Relaxed structures from a DFT study of MgCp2 adsorbed on amorphous SiO2 with 4.1 Si-CH3 per nm²

They can include metastable forms and reference structures, such as a clean host or a free molecule. Learned potentials proposed many of the starting structures, and made any amorphous part.

A slab (C16H34MgO54Si29), relaxed in r2SCAN+rVV10 with the first 34 atoms held:
134
Lattice="12.0481 0 0 -0.1842 12.0409 0 0 0 32" pbc="T T F"
H 6.495 8.504 5
H 1.397 2.37 5.221
H 5.891 4.253 5.189
H 11.44 11.547 5.236
O 0.269 11.591 5.618
O 0.771 2.226 5.933
O 8.161 3.645 6.092
H 10.633 4.226 6.212
Si 6.606 3.958 6.436
Si 6.571 8.685 6.449
Si 0.771 0.764 6.654
O 7.192 10.182 6.744
H 2.94 4.14 6.884
Si 9.444 3.98 7.027
O 5.941 2.668 7.147
O 7.549 7.546 7.092
O 5.076 8.57 7.086
O 2.237 0.405 7.21
O 6.488 5.182 7.481
O 9.145 0.083 7.704
O 11.695 0.874 7.784
O 9.067 5.368 7.81
O 3.884 10.753 7.875
O 9.703 2.679 7.951
Si 7.654 6.183 7.968
Si 7.948 10.878 8
Si 3.326 0.06 8.346
Si 10.2 1.178 8.301
Si 4.285 9.267 8.312
O 8.806 9.659 8.647
O 2.967 8.441 8.835
O 6.863 11.426 9.101
O 5.329 9.28 9.562
O 2.308 11.819 9.685
Si 2.991 4.306 8.338
O 2.985 5.9 8.483
O 4.47 1.165 8.662
Si 5.355 2.521 8.666
O 4.362 3.744 8.985
O 1.775 3.631 9.179
O 7.327 6.461 9.525
Si 2.85 7.032 9.598
O 6.516 2.642 9.811
O 10.332 1.079 9.901
Si 9.228 9.483 10.201
O 1.428 6.822 10.35
O 10.719 10.026 10.415
O 11.714 3.254 10.604
O 4.15 7.031 10.583
Si 1.284 3.341 10.7
O 9.039 7.976 10.721
Si 7.109 11.456 10.709
O 9.029 3.132 10.836
Si 10.447 2.312 10.948
Si 4.982 8.4 10.918
Si 7.572 2.417 11.023
Si 7.701 7.088 10.963
Si 2.027 0.324 11.128
O 7.91 0.848 11.051
O 8.222 10.37 11.091
O 1.988 1.958 11.222
O 0.335 11.866 11.338
O 6.425 7.964 11.517
O 1.653 4.599 11.689
Si 11.481 10.594 11.717
O 5.892 11.215 11.747
Si 1.171 6.161 11.816
O 3.97 9.253 11.85
O 8.055 5.976 12.058
O 0.395 9.367 12.143
O 2.787 11.668 12.251
O 10.748 1.73 12.417
O 11.713 6.228 12.428
O 7.051 2.732 12.536
O 1.954 7.199 12.816
O 10.429 11.145 12.839
Si 3.378 10.31 12.931
H 10.425 4.329 13.103
H 8.978 3.411 13.293
Si 1.168 8.559 13.314
Si 5.991 11.198 13.407
Si 10.299 0.591 13.482
Si 8.575 5.814 13.605
C 9.526 4.234 13.714
H 8.294 10.288 13.691
O 8.726 0.898 13.764
H 7.036 9.067 13.785
O 6.184 0.688 13.923
Si 7.359 1.792 13.872
O 2.269 9.587 13.874
O 4.559 10.669 13.945
H 4.214 3.072 14.037
Si 11.309 6.678 13.987
O 9.708 6.955 13.982
C 7.295 10.089 14.067
H 1.898 1.775 14.282
O 0.022 8.092 14.348
H 6.322 5.317 14.431
H 6.701 7.028 14.598
H 9.832 3.985 14.727
C 7.109 6.021 14.709
H -0.025 4.445 14.842
C 3.548 3.137 14.886
H 0.206 0.48 14.985
C 2.315 2.449 15.016
C 11.193 0.713 15.079
C 11.962 5.465 15.216
H 7.304 10.144 15.159
H 11.093 1.716 15.499
C 7.272 2.694 15.471
H 0.929 5.765 15.489
H 6.274 3.109 15.614
H 7.996 3.488 15.61
H 10.761 0.003 15.788
H 7.353 5.875 15.763
C 3.725 3.938 16.043
H 11.372 5.459 16.136
H 4.553 4.605 16.239
H 7.429 1.948 16.255
C 1.733 2.825 16.255
H 3.414 10.728 16.358
H 5.833 11.877 16.441
Mg 3.671 1.681 16.747
H 0.795 2.47 16.655
C 2.602 3.746 16.887
C 5.211 0.015 17.135
C 3.746 11.446 17.093
H 2.438 4.221 17.843
C 2.994 11.943 18.187
C 5.247 0.888 18.254
H 1.977 11.67 18.431
H 6.091 1.481 18.574
C 3.988 0.816 18.903
H 3.7 1.362 19.789

A slab (C16H34MgO54Si29), relaxed in r2SCAN+rVV10 with the first 34 atoms held:
134
Lattice="12.0481 0 0 -0.1842 12.0409 0 0 0 32" pbc="T T F"
H 6.495 8.504 5
H 1.397 2.37 5.221
H 5.891 4.253 5.189
H 11.44 11.547 5.236
O 0.269 11.591 5.618
O 0.771 2.226 5.933
O 8.161 3.645 6.092
H 10.633 4.226 6.212
Si 6.606 3.958 6.436
Si 6.571 8.685 6.449
Si 0.771 0.764 6.654
O 7.192 10.182 6.744
H 2.94 4.14 6.884
Si 9.444 3.98 7.027
O 5.941 2.668 7.147
O 7.549 7.546 7.092
O 5.076 8.57 7.086
O 2.237 0.405 7.21
O 6.488 5.182 7.481
O 9.145 0.083 7.704
O 11.695 0.874 7.784
O 9.067 5.368 7.81
O 3.884 10.753 7.875
O 9.703 2.679 7.951
Si 7.654 6.183 7.968
Si 7.948 10.878 8
Si 3.326 0.06 8.346
Si 10.2 1.178 8.301
Si 4.285 9.267 8.312
O 8.806 9.659 8.647
O 2.967 8.441 8.835
O 6.863 11.426 9.101
O 5.329 9.28 9.562
O 2.308 11.819 9.685
Si 2.998 4.306 8.334
O 2.995 5.9 8.476
O 4.469 1.164 8.659
Si 5.357 2.518 8.666
O 4.365 3.743 8.986
O 1.777 3.633 9.169
O 7.33 6.456 9.527
Si 2.851 7.03 9.591
O 6.514 2.625 9.814
O 10.331 1.083 9.901
Si 9.219 9.484 10.205
O 1.418 6.815 10.327
O 10.699 10.047 10.439
O 11.708 3.267 10.581
O 4.144 7.03 10.585
Si 1.278 3.34 10.685
O 9.043 7.973 10.718
Si 7.103 11.456 10.711
O 9.018 3.14 10.82
Si 10.44 2.33 10.934
Si 4.984 8.397 10.917
Si 7.571 2.409 11.027
Si 7.706 7.083 10.966
Si 2.02 0.324 11.127
O 7.92 0.841 11.065
O 8.2 10.355 11.094
O 1.978 1.958 11.212
O 0.329 11.87 11.344
O 6.425 7.957 11.514
O 1.65 4.597 11.68
Si 11.456 10.618 11.743
O 5.881 11.223 11.744
Si 1.162 6.158 11.793
O 3.974 9.25 11.852
O 8.067 5.981 12.069
O 0.352 9.377 12.178
O 2.779 11.662 12.247
O 10.736 1.768 12.406
O 11.712 6.214 12.424
O 7.056 2.728 12.538
O 1.948 7.204 12.784
Si 3.379 10.311 12.926
O 10.419 11.193 12.868
H 10.417 4.314 13.171
H 8.947 3.433 13.292
Si 1.162 8.555 13.31
Si 5.992 11.198 13.405
Si 10.318 0.652 13.507
Si 8.567 5.828 13.626
C 9.496 4.236 13.749
H 7.076 9.068 13.732
H 8.301 10.326 13.71
O 8.755 0.964 13.843
O 6.207 0.678 13.928
Si 7.35 1.813 13.895
O 2.271 9.576 13.865
O 4.555 10.677 13.944
Si 11.317 6.651 13.987
O 9.725 6.951 13.997
C 7.298 10.086 14.054
O 0.052 8.048 14.366
H 6.301 5.396 14.466
H 6.721 7.093 14.6
C 7.111 6.081 14.723
H 0.351 0.702 14.796
H 9.757 3.963 14.77
H 0.048 4.418 14.775
H 3.232 6.786 14.844
C 11.338 0.827 15.025
H 7.28 10.107 15.146
C -0.081 5.41 15.205
H 11.203 1.813 15.475
C 7.137 2.743 15.465
H 6.123 3.146 15.51
H 4.747 8.892 15.526
H 7.833 3.554 15.648
H 0.893 5.76 15.557
H 11.067 0.076 15.77
H 7.341 5.955 15.782
C 3.708 6.938 15.802
H 11.319 5.317 16.08
C 4.529 8.041 16.154
H 7.234 2.017 16.276
H 0.799 10.074 16.27
C 3.666 6.052 16.911
H 3.135 5.112 16.954
H 11.745 7.793 17.143
C 0.969 9.619 17.234
C 4.995 7.834 17.477
Mg 2.688 8.088 17.541
C 0.395 8.405 17.692
C 4.46 6.607 17.946
H 5.643 8.497 18.032
H 2.388 11.031 18.215
C 1.81 10.12 18.259
H 4.631 6.17 18.919
C 0.882 8.158 19.002
C 1.757 9.217 19.352
H 0.621 7.317 19.629
H 2.284 9.322 20.289

A slab (C16H34MgO54Si29), relaxed in r2SCAN+rVV10 with the first 34 atoms held:
134
Lattice="12.0481 0 0 -0.1842 12.0409 0 0 0 32" pbc="T T F"
H 6.495 8.504 5
H 1.397 2.37 5.221
H 5.891 4.253 5.189
H 11.44 11.547 5.236
O 0.269 11.591 5.618
O 0.771 2.226 5.933
O 8.161 3.645 6.092
H 10.633 4.226 6.212
Si 6.606 3.958 6.436
Si 6.571 8.685 6.449
Si 0.771 0.764 6.654
O 7.192 10.182 6.744
H 2.94 4.14 6.884
Si 9.444 3.98 7.027
O 5.941 2.668 7.147
O 7.549 7.546 7.092
O 5.076 8.57 7.086
O 2.237 0.405 7.21
O 6.488 5.182 7.481
O 9.145 0.083 7.704
O 11.695 0.874 7.784
O 9.067 5.368 7.81
O 3.884 10.753 7.875
O 9.703 2.679 7.951
Si 7.654 6.183 7.968
Si 7.948 10.878 8
Si 3.326 0.06 8.346
Si 10.2 1.178 8.301
Si 4.285 9.267 8.312
O 8.806 9.659 8.647
O 2.967 8.441 8.835
O 6.863 11.426 9.101
O 5.329 9.28 9.562
O 2.308 11.819 9.685
Si 2.999 4.305 8.334
O 2.998 5.9 8.476
O 4.469 1.164 8.659
Si 5.358 2.517 8.667
O 4.366 3.742 8.986
O 1.778 3.634 9.17
O 7.332 6.454 9.527
Si 2.852 7.03 9.591
O 6.514 2.622 9.815
O 10.333 1.083 9.901
Si 9.221 9.484 10.204
O 1.42 6.813 10.326
O 10.701 10.047 10.437
O 11.709 3.268 10.583
O 4.146 7.03 10.584
Si 1.279 3.34 10.686
O 9.045 7.973 10.716
Si 7.105 11.456 10.711
O 9.019 3.14 10.819
Si 10.44 2.33 10.934
Si 4.986 8.396 10.917
Si 7.573 2.408 11.027
Si 7.709 7.082 10.966
Si 2.022 0.323 11.127
O 7.923 0.84 11.065
O 8.202 10.355 11.093
O 1.977 1.957 11.213
O 0.332 11.866 11.348
O 6.427 7.955 11.513
O 1.652 4.597 11.681
Si 11.456 10.616 11.744
O 5.883 11.223 11.745
Si 1.165 6.157 11.793
O 3.978 9.249 11.853
O 8.073 5.983 12.069
O 0.347 9.373 12.183
O 2.785 11.662 12.245
O 10.736 1.766 12.406
O 11.716 6.214 12.425
O 7.058 2.726 12.538
O 1.95 7.205 12.783
Si 3.382 10.31 12.927
O 10.416 11.191 12.865
H 10.416 4.312 13.153
H 8.948 3.431 13.29
Si 1.164 8.554 13.313
Si 5.995 11.199 13.405
Si 10.319 0.65 13.506
Si 8.574 5.825 13.626
C 9.502 4.233 13.741
H 7.074 9.067 13.745
H 8.303 10.321 13.701
O 8.758 0.964 13.847
O 6.21 0.679 13.929
Si 7.352 1.814 13.897
O 2.273 9.577 13.864
O 4.559 10.677 13.944
Si 11.324 6.648 13.99
O 9.732 6.947 14.002
C 7.302 10.088 14.055
O 0.058 8.046 14.373
H 6.301 5.404 14.452
H 6.741 7.094 14.61
C 7.118 6.076 14.721
H 0.356 0.695 14.784
H 9.772 3.959 14.759
H 0.021 4.403 14.784
H 3.274 6.783 14.793
C 11.345 0.814 15.022
H 7.294 10.12 15.147
C -0.069 5.405 15.201
H 11.209 1.791 15.491
C 7.14 2.749 15.464
H 6.137 3.178 15.498
H 0.925 5.734 15.515
H 4.796 8.877 15.49
H 7.854 3.542 15.654
C 3.773 6.913 15.743
H 11.081 0.048 15.754
H 7.343 5.934 15.78
H 11.359 5.345 16.098
C 4.598 8.01 16.102
H 7.21 2.022 16.276
H 0.822 9.956 16.311
C 3.763 5.999 16.829
H 3.237 5.055 16.862
H 11.837 7.684 17.283
C 1.044 9.524 17.274
C 5.098 7.772 17.407
Mg 2.792 8.018 17.532
C 0.507 8.315 17.785
C 4.58 6.531 17.858
H 5.758 8.423 17.962
C 1.927 10.056 18.247
H 2.494 10.97 18.155
H 4.774 6.072 18.817
C 1.058 8.1 19.075
C 1.937 9.176 19.36
H 0.833 7.274 19.733
H 2.507 9.307 20.268

A slab (C16H34MgO54Si29), relaxed in r2SCAN+rVV10 with the first 34 atoms held:
134
Lattice="12.0481 0 0 -0.1842 12.0409 0 0 0 32" pbc="T T F"
H 6.495 8.504 5
H 1.397 2.37 5.221
H 5.891 4.253 5.189
H 11.44 11.547 5.236
O 0.269 11.591 5.618
O 0.771 2.226 5.933
O 8.161 3.645 6.092
H 10.633 4.226 6.212
Si 6.606 3.958 6.436
Si 6.571 8.685 6.449
Si 0.771 0.764 6.654
O 7.192 10.182 6.744
H 2.94 4.14 6.884
Si 9.444 3.98 7.027
O 5.941 2.668 7.147
O 7.549 7.546 7.092
O 5.076 8.57 7.086
O 2.237 0.405 7.21
O 6.488 5.182 7.481
O 9.145 0.083 7.704
O 11.695 0.874 7.784
O 9.067 5.368 7.81
O 3.884 10.753 7.875
O 9.703 2.679 7.951
Si 7.654 6.183 7.968
Si 7.948 10.878 8
Si 3.326 0.06 8.346
Si 10.2 1.178 8.301
Si 4.285 9.267 8.312
O 8.806 9.659 8.647
O 2.967 8.441 8.835
O 6.863 11.426 9.101
O 5.329 9.28 9.562
O 2.308 11.819 9.685
Si 2.999 4.306 8.334
O 2.998 5.9 8.476
O 4.469 1.164 8.659
Si 5.357 2.517 8.666
O 4.366 3.742 8.986
O 1.778 3.635 9.17
O 7.331 6.455 9.527
Si 2.852 7.03 9.591
O 6.514 2.622 9.815
O 10.332 1.084 9.901
Si 9.22 9.484 10.204
O 1.419 6.813 10.325
O 10.699 10.049 10.437
O 11.71 3.268 10.582
O 4.144 7.03 10.585
Si 1.28 3.341 10.686
O 9.044 7.973 10.716
Si 7.103 11.456 10.711
O 9.018 3.141 10.818
Si 10.44 2.332 10.933
Si 4.985 8.396 10.917
Si 7.572 2.408 11.027
Si 7.707 7.083 10.965
Si 2.022 0.324 11.127
O 7.923 0.84 11.066
O 8.2 10.354 11.094
O 1.979 1.958 11.213
O 0.33 11.872 11.345
O 6.426 7.955 11.512
O 1.651 4.598 11.681
Si 11.455 10.621 11.741
O 5.881 11.226 11.744
Si 1.163 6.159 11.792
O 3.976 9.25 11.853
O 8.07 5.982 12.067
O 0.349 9.38 12.18
O 2.781 11.661 12.246
O 10.735 1.77 12.406
O 11.712 6.214 12.421
O 7.056 2.726 12.538
O 1.944 7.209 12.782
Si 3.381 10.31 12.929
O 10.415 11.195 12.863
H 10.413 4.313 13.155
H 8.942 3.435 13.292
Si 1.16 8.56 13.312
Si 5.994 11.198 13.406
Si 10.317 0.653 13.505
Si 8.569 5.829 13.624
C 9.498 4.237 13.743
H 7.071 9.067 13.725
H 8.302 10.32 13.706
O 8.757 0.967 13.849
O 6.209 0.678 13.93
Si 7.35 1.814 13.897
O 2.273 9.576 13.867
O 4.557 10.677 13.946
Si 11.319 6.652 13.983
O 9.728 6.952 13.996
C 7.299 10.083 14.05
O 0.049 8.052 14.365
H 6.304 5.398 14.454
H 6.731 7.091 14.618
C 7.117 6.075 14.722
H 3.308 6.926 14.74
H 0.354 0.698 14.783
H 9.766 3.965 14.762
H -0.001 4.408 14.807
C 11.342 0.819 15.021
H 7.282 10.101 15.143
C -0.076 5.418 15.206
H 11.206 1.796 15.488
C 7.135 2.751 15.463
H 6.137 3.194 15.487
H 0.924 5.74 15.511
H 7.857 3.535 15.662
C 3.847 6.944 15.676
H 4.649 9.022 15.739
H 11.076 0.052 15.752
H 7.347 5.929 15.779
H 11.357 5.385 16.108
C 4.574 8.046 16.196
H 7.188 2.021 16.275
H 3.579 4.867 16.448
C 4.002 5.854 16.571
H -0.019 7.962 16.894
C 5.18 7.634 17.411
C 4.825 6.28 17.644
H 1.312 10.165 17.62
Mg 2.874 7.572 17.686
C 0.606 8.056 17.769
H 5.805 8.243 18.048
C 1.311 9.225 18.152
H 5.131 5.68 18.488
H 0.473 6.045 18.73
C 0.871 7.049 18.733
C 2.009 8.942 19.354
C 1.737 7.598 19.713
H 2.633 9.632 19.904
H 2.115 7.084 20.585

The free adsorbate (C10H10Mg), relaxed in r2SCAN+rVV10:
21
C10H10Mg
Mg -0.001 -0.001 0
C -0.85 2.16 -0.029
C -1.851 1.294 -0.536
C -1.365 0.718 -1.737
C -0.063 1.228 -1.972
C 0.256 2.118 -0.916
H -0.921 2.755 0.869
H -2.82 1.115 -0.094
H -1.898 0.023 -2.37
H 0.57 0.989 -2.814
H 1.174 2.677 -0.812
C 0.526 -2.259 0.131
C 1.727 -1.524 0.298
C 1.612 -0.76 1.487
C 0.34 -1.024 2.056
C -0.331 -1.95 1.218
H 0.308 -2.944 -0.674
H 2.584 -1.551 -0.359
H 2.366 -0.103 1.895
H -0.044 -0.603 2.973
H -1.317 -2.359 1.385
